Relaxed structures: Pn-3m Ag2O(110) on I-42d CuGaSe2(110)

3 cells of Ag2O(110) on 2 of CuGaSe2(110), with [1-11] along [1-10]; the film is strained by −3.4% and −4.7% in the plane and +7.5% along its normal. The learned potential PET-MAD placed the film on the substrate, for up to three pairs of terminations. DFT then relaxed up to 6 Å on each side of the interface, with the rest of the substrate held and the rest of the film rigid, and the same atoms of each slab alone.

The interface (84 Ag, 24 Cu, 24 Ga, 42 O and 48 Se atoms), relaxed in r2SCAN+rVV10:
222
Lattice="4.6083 6.4309 0 -8.9742 6.4309 0 0 0 60.48" pbc="T T F"
Se -3.401 2.473 6.757
Se -5.584 8.904 6.757
Se -7.938 5.701 7.099
Se -1.146 5.7 7.099
Cu -1.494 3.41 7.702
Ga -5.898 6.819 7.677
Ga 0.893 6.819 7.677
Cu -3.676 9.841 7.702
Cu -6.474 9.459 8.899
Cu 0.317 9.459 8.899
Se 0.098 2.423 9.111
Se -4.485 5.522 9.107
Se 2.306 5.522 9.107
Ga -2.25 6.434 9.096
Ga 4.541 6.435 9.096
Se -2.085 8.853 9.111
Se -5.537 8.832 11.042
Se 1.254 8.832 11.042
Ga -1.067 3.226 11.067
Se -7.863 5.647 11.087
Se -1.071 5.647 11.087
Cu -5.586 6.423 11.052
Cu 1.205 6.423 11.052
Ga -3.25 9.657 11.067
Cu 0 0 13.045
Ga -4.487 3.215 13.045
Ga 2.304 3.215 13.045
Se -4.448 5.639 13.03
Se 2.343 5.639 13.03
Cu -2.183 6.431 13.045
Se 0.021 2.399 13.061
Se -2.161 8.83 13.061
Se -3.356 2.424 15.039
Cu -1.091 3.215 15.023
Se -1.07 5.615 15.008
Ga -5.579 6.431 15.023
Ga 1.213 6.431 15.023
Se -5.539 8.855 15.039
Cu -3.274 9.646 15.023
Se -3.253 12.045 15.008
Ga 0 0 17.001
Se 0.039 2.424 16.986
Cu -4.487 3.215 17.001
Cu 2.304 3.215 17.001
Se -4.466 5.615 17.016
Se 2.326 5.615 17.016
Ga -2.183 6.431 17.001
Se -2.144 8.855 16.986
Ga -1.091 3.215 18.979
Se -7.843 5.639 18.994
Se -1.052 5.639 18.994
Cu -5.579 6.431 18.979
Cu 1.213 6.431 18.979
Se -5.557 8.83 18.964
Se 1.234 8.83 18.964
Ga -3.274 9.646 18.979
Se -4.448 5.639 20.942
Se 2.343 5.639 20.942
Cu 0 0 20.957
Se 0.021 2.399 20.972
Ga -4.487 3.215 20.957
Ga 2.304 3.215 20.957
Cu -2.183 6.431 20.957
Se -2.161 8.83 20.972
Cu -1.091 3.215 22.935
Se -1.07 5.615 22.92
Ga -5.579 6.431 22.935
Ga 1.213 6.431 22.935
Cu -3.274 9.646 22.935
Se -3.253 12.045 22.92
Se -3.356 2.424 22.95
Se -5.539 8.855 22.95
Se 0.049 2.416 24.847
Se -2.103 8.854 24.838
Cu 2.297 3.242 24.908
Se -4.436 5.579 24.922
Ga -2.174 6.435 24.913
Ga 4.606 6.428 24.916
Se 2.312 5.634 24.95
Cu 0.177 9.6 24.985
Ga -1.095 3.185 26.822
Ga -3.336 9.654 26.757
Se -7.752 5.641 26.871
Se -1.034 5.617 26.914
Cu -5.447 6.443 26.896
Se -5.581 8.821 26.855
Cu 1.261 6.407 26.99
Se 1.23 8.817 27.008
Cu -0.124 0.091 28.59
Se -2.14 8.674 28.602
Cu -2.489 6.254 28.68
Se 0.053 2.429 28.8
Se 2.401 5.56 28.926
Ga -4.559 3.363 28.961
Ga -6.538 9.591 28.993
Se -4.761 5.713 29.055
Ag -1.548 4.099 30.031
Ag 0.313 6.29 30.231
O -5.893 8.553 30.341
Ag -3.026 10.123 30.34
O -1.928 6.227 30.741
O 0.309 9.256 30.706
Ag -7.196 6.79 30.838
Ag -3.97 7.334 31.262
Ag -2.554 1.889 31.377
O -0.65 1.207 31.683
Ag 3.375 5.072 31.775
O -3.431 11.504 31.827
O 1.247 4.848 31.877
Ag 0.23 3.067 31.977
Ag -1.296 8.092 31.989
Ag -4.511 4.07 32.481
Ag -6.008 8.801 32.501
Ag -1.839 5.367 32.711
Ag -3.213 9.902 33.143
Ag 1.039 6.234 33.349
Ag -0.244 0.621 33.602
O -4.856 4.876 34.409
Ag -3.99 6.742 34.406
O -6.605 9.079 34.518
O -1.348 4.594 34.624
Ag -2.488 2.877 34.737
O -3.074 8.557 34.716
Ag 0.486 3.556 34.818
Ag -6.766 5.607 34.816
Ag -1.072 8.112 34.815
Ag -5.54 10.867 34.828
O 0.919 7.643 34.852
O -4.146 12.358 35.286
Ag -0.302 1.085 36.482
Ag -4.779 4.296 36.485
Ag -1.757 5.372 36.482
Ag 1.285 6.44 36.485
Ag -6.234 8.584 36.485
Ag -3.213 9.659 36.482
O -0.599 2.028 38.282
Ag -2.536 2.692 38.284
O -4.476 3.351 38.283
Ag 0.496 3.76 38.282
O 1.588 5.494 38.283
Ag -7.023 5.904 38.282
O -2.054 6.316 38.282
Ag -3.991 6.979 38.284
O -5.931 7.638 38.283
Ag -0.96 8.047 38.282
O -3.509 10.603 38.282
Ag -5.447 11.266 38.284
Ag -0.292 1.081 40.079
Ag -4.789 4.3 40.076
Ag -1.747 5.368 40.079
Ag 1.274 6.444 40.076
Ag -6.245 8.587 40.076
Ag -3.203 9.656 40.079
O 0.011 0.135 41.878
Ag -2.536 2.688 41.876
Ag 0.496 3.764 41.879
O -1.444 4.422 41.878
O -5.086 5.244 41.876
Ag -7.023 5.907 41.879
Ag -3.991 6.976 41.876
O 0.978 7.387 41.876
Ag -0.96 8.051 41.879
O -2.899 8.71 41.878
O -6.541 9.531 41.876
Ag -5.447 11.263 41.876
Ag -0.302 1.085 43.671
Ag -4.779 4.296 43.674
Ag -1.757 5.372 43.671
Ag 1.285 6.44 43.674
Ag -6.234 8.584 43.674
Ag -3.213 9.659 43.671
O -0.599 2.028 45.471
Ag -2.536 2.692 45.473
O -4.476 3.351 45.472
Ag 0.496 3.76 45.471
O 1.588 5.494 45.472
Ag -7.023 5.904 45.471
O -2.054 6.316 45.471
Ag -3.991 6.979 45.473
O -5.931 7.638 45.472
Ag -0.96 8.047 45.471
O -3.509 10.603 45.471
Ag -5.447 11.266 45.473
Ag -0.292 1.081 47.269
Ag -4.789 4.3 47.266
Ag -1.747 5.368 47.269
Ag 1.274 6.444 47.266
Ag -6.245 8.587 47.266
Ag -3.203 9.656 47.269
O -0.011 0.186 49.096
Ag -2.567 2.729 49.091
Ag 0.484 3.803 49.077
O -1.466 4.473 49.096
O -5.094 5.253 49.065
Ag -7.035 5.947 49.077
Ag -4.023 7.016 49.091
O 0.97 7.397 49.065
Ag -0.972 8.09 49.077
O -2.921 8.76 49.096
O -6.549 9.541 49.065
Ag -5.478 11.304 49.091
Ag -0.352 1.321 50.795
Ag -1.807 5.608 50.795
Ag -3.263 9.895 50.795
Ag -4.803 4.37 50.92
Ag 1.26 6.513 50.92
Ag -6.259 8.657 50.92
Ag -2.682 2.669 52.451
Ag 0.617 3.873 52.473
Ag 3.381 4.813 52.451
Ag -6.902 6.017 52.473
Ag -4.137 6.956 52.451
Ag -0.838 8.161 52.473
O -0.664 2.26 52.634
O -2.119 6.548 52.634
O -3.574 10.835 52.634
O -4.511 3.521 52.759
O 1.552 5.665 52.759
O -5.967 7.809 52.759
Ag -0.144 0.465 53.688
Ag -1.599 4.752 53.688
Ag -3.055 9.039 53.688

The strained slab of Pn-3m Ag2O(110) alone (84 Ag and 42 O atoms), relaxed in r2SCAN+rVV10:
126
Lattice="4.6083 6.4309 0 -8.9742 6.4309 0 0 0 38.4" pbc="T T F"
O 0.082 9.145 7.39
Ag -3.464 4.482 7.812
Ag -0.365 5.379 7.928
Ag -1.622 10.176 7.964
Ag 1.838 8.218 8.115
O -0.869 1.049 8.17
O -2.314 6.201 8.204
O -5.804 8.338 8.192
Ag 0.399 2.705 8.415
Ag -4.007 7.407 8.396
O 1.448 4.551 8.476
Ag -6.906 6.583 8.523
Ag -5.408 11.083 8.484
O -3.29 11.166 8.64
Ag -0.826 7.821 9.174
Ag -0.547 0.633 10.139
Ag -2.081 5.395 10.209
Ag 1.297 5.856 10.168
Ag -6.078 8.793 10.179
Ag -4.607 3.759 10.297
Ag -3.155 9.886 10.319
Ag -2.567 2.497 11.905
O -1.599 4.326 11.94
O -5.03 5.122 11.93
O 0.996 7.136 11.861
Ag 0.359 3.662 11.997
Ag -6.961 5.828 11.996
O -8.919 6.46 12.02
Ag -3.997 6.9 11.972
Ag -0.923 7.879 11.968
O -2.844 8.616 11.975
O -6.648 9.492 12.04
Ag -5.462 11.178 12.096
Ag -0.313 1.004 13.763
Ag -4.79 4.215 13.766
Ag -1.769 5.291 13.763
Ag 1.273 6.359 13.766
Ag -6.246 8.503 13.766
Ag -3.224 9.578 13.763
O -0.61 1.947 15.563
Ag -2.547 2.611 15.565
O -4.487 3.269 15.565
Ag 0.484 3.679 15.563
O 1.577 5.413 15.565
Ag -7.034 5.823 15.563
O -2.065 6.234 15.563
Ag -4.003 6.898 15.565
O -5.942 7.557 15.565
Ag -0.971 7.966 15.563
O -3.52 10.522 15.563
Ag -5.458 11.185 15.565
Ag -0.303 1 17.361
Ag -4.8 4.219 17.358
Ag -1.758 5.287 17.361
Ag 1.263 6.363 17.358
Ag -6.256 8.506 17.358
Ag -3.214 9.575 17.361
O 0 0.054 19.159
Ag -2.547 2.607 19.157
Ag 0.484 3.682 19.16
O -1.455 4.341 19.159
O -5.097 5.163 19.158
Ag -7.034 5.826 19.16
Ag -4.003 6.895 19.157
O 0.967 7.306 19.158
Ag -0.971 7.97 19.16
O -2.91 8.629 19.159
O -6.552 9.45 19.158
Ag -5.458 11.182 19.157
Ag -0.313 1.004 20.952
Ag -4.79 4.215 20.955
Ag -1.769 5.291 20.952
Ag 1.273 6.359 20.955
Ag -6.246 8.503 20.955
Ag -3.224 9.578 20.952
O -0.61 1.947 22.752
Ag -2.547 2.611 22.755
O -4.487 3.269 22.754
Ag 0.484 3.679 22.752
O 1.577 5.413 22.754
Ag -7.034 5.823 22.752
O -2.065 6.234 22.752
Ag -4.003 6.898 22.755
O -5.942 7.557 22.754
Ag -0.971 7.966 22.752
O -3.52 10.522 22.752
Ag -5.458 11.185 22.755
Ag -0.303 1 24.55
Ag -4.8 4.219 24.547
Ag -1.758 5.287 24.55
Ag 1.263 6.363 24.547
Ag -6.256 8.506 24.547
Ag -3.214 9.575 24.55
O -5.105 5.172 26.346
O 0.959 7.316 26.346
O -6.56 9.46 26.346
O -0.022 0.105 26.377
Ag -2.579 2.648 26.372
Ag 0.473 3.722 26.358
O -1.477 4.392 26.377
Ag -7.046 5.866 26.358
Ag -4.034 6.935 26.372
Ag -0.983 8.009 26.358
O -2.933 8.679 26.377
Ag -5.489 11.223 26.372
Ag -0.363 1.24 28.076
Ag -1.818 5.527 28.076
Ag -3.274 9.814 28.076
Ag -4.815 4.288 28.201
Ag 1.249 6.432 28.201
Ag -6.27 8.576 28.201
Ag -2.693 2.588 29.732
Ag 3.37 4.731 29.732
Ag -4.149 6.875 29.732
Ag 0.606 3.792 29.754
Ag -6.913 5.936 29.754
Ag -0.849 8.079 29.754
O -0.675 2.179 29.916
O -2.13 6.467 29.916
O -3.586 10.754 29.916
O -4.523 3.44 30.04
O 1.541 5.584 30.04
O -5.978 7.728 30.04
Ag -0.155 0.384 30.97
Ag -1.61 4.671 30.97
Ag -3.066 8.958 30.97
